Relaxed point defects in SnZr3O8 (P1)

Each is one defect in a periodic cell, named by the atoms that it adds and removes. Nearby atoms may have rearranged, and its site needn't be the most stable one. Unless it was free, the lattice is the bulk crystal's, which may come from another functional.

One O vacancy (O63Sn8Zr24), relaxed in r2SCAN:
95
Lattice="1.4456 -0.0276 -10.7527 -9.6022 -0.1817 -5.5043 2.3386 10.199 -16.076" pbc="T T T"
Zr -2.698 9.852 -28.084
O -4.221 8.685 -27.102
O -1.828 8.995 -26.282
Zr -3.067 7.65 -25.353
O -6.511 6.387 -24.959
O -4.587 8.926 -24.44
O 0.595 9.023 -24.389
O -4.054 6.388 -23.864
O -2.171 8.566 -23.6
O 3 8.634 -23.548
Zr -5.736 7.287 -23.074
Zr -0.594 7.382 -23.06
Zr -3.448 9.869 -22.65
Zr 1.764 9.962 -22.649
O -6.962 5.83 -22.305
O -1.812 5.962 -22.254
O -4.85 8.616 -21.764
O 0.237 8.78 -21.689
O -4.608 6.119 -21.233
O 0.565 6.214 -21.179
O -2.516 9.012 -20.888
O 2.628 9.096 -20.851
Sn -6.196 4.996 -20.539
Sn -1.067 5.13 -20.506
Zr -3.843 7.72 -20.006
Zr 1.4 7.73 -19.926
O -7.24 6.408 -19.57
O -2.079 6.544 -19.523
O -5.365 3.826 -19.081
O -5.308 8.949 -19.041
O -0.115 9.018 -19.012
O -4.784 6.413 -18.484
O 0.393 6.483 -18.421
O -2.957 3.438 -18.222
O -2.88 8.593 -18.229
O 2.291 8.641 -18.169
Zr -6.572 2.146 -17.725
Zr -6.47 7.289 -17.724
Zr -1.32 7.376 -17.689
Zr -4.215 4.78 -17.347
Zr 0.978 4.846 -17.298
Zr 1.07 9.969 -17.259
O -7.841 0.806 -16.937
O -7.71 5.865 -16.917
O -2.53 5.963 -16.866
O -5.745 3.598 -16.384
O -0.556 3.672 -16.336
O -0.504 8.796 -16.308
O -5.467 1.038 -15.867
O -5.338 6.157 -15.873
O -0.138 6.217 -15.816
O -3.343 3.899 -15.544
O 1.878 3.925 -15.535
O 1.925 9.08 -15.479
Sn -6.93 4.992 -15.19
Sn -1.755 5.097 -15.135
Sn -7.301 0.181 -14.898
Zr -4.596 2.535 -14.655
Zr 0.582 2.633 -14.572
Zr 0.673 7.758 -14.57
O -2.887 1.394 -14.168
O -2.782 6.536 -14.156
O -6.13 3.818 -13.705
O -0.939 3.925 -13.663
O -5.61 1.34 -13.086
O -0.436 1.382 -13.088
O -0.34 6.51 -13.048
O -3.699 3.461 -12.871
O 1.477 3.56 -12.834
Zr -7.237 2.252 -12.266
Zr -2.135 2.254 -12.332
Zr -4.918 4.804 -11.973
Zr 0.227 4.874 -11.929
O -8.455 0.753 -11.641
O -3.35 0.859 -11.51
O -6.436 3.611 -10.979
O -1.324 3.696 -10.949
O -6.144 1.068 -10.49
O -0.97 1.138 -10.449
O -4.063 3.927 -10.157
O 1.118 3.908 -10.124
Sn -7.73 -0.104 -9.839
Sn -2.574 -0.029 -9.792
Zr -5.29 2.563 -9.221
Zr -0.285 2.722 -9.24
O -8.766 1.317 -8.858
O -3.569 1.42 -8.784
O -1.676 3.965 -8.294
O -6.314 1.318 -7.733
O -1.113 1.419 -7.707
O 0.75 3.456 -7.501
Zr -2.846 2.255 -6.915
O -4.07 0.873 -6.114
O -1.687 1.146 -5.096
Sn -3.278 -0.006 -4.392
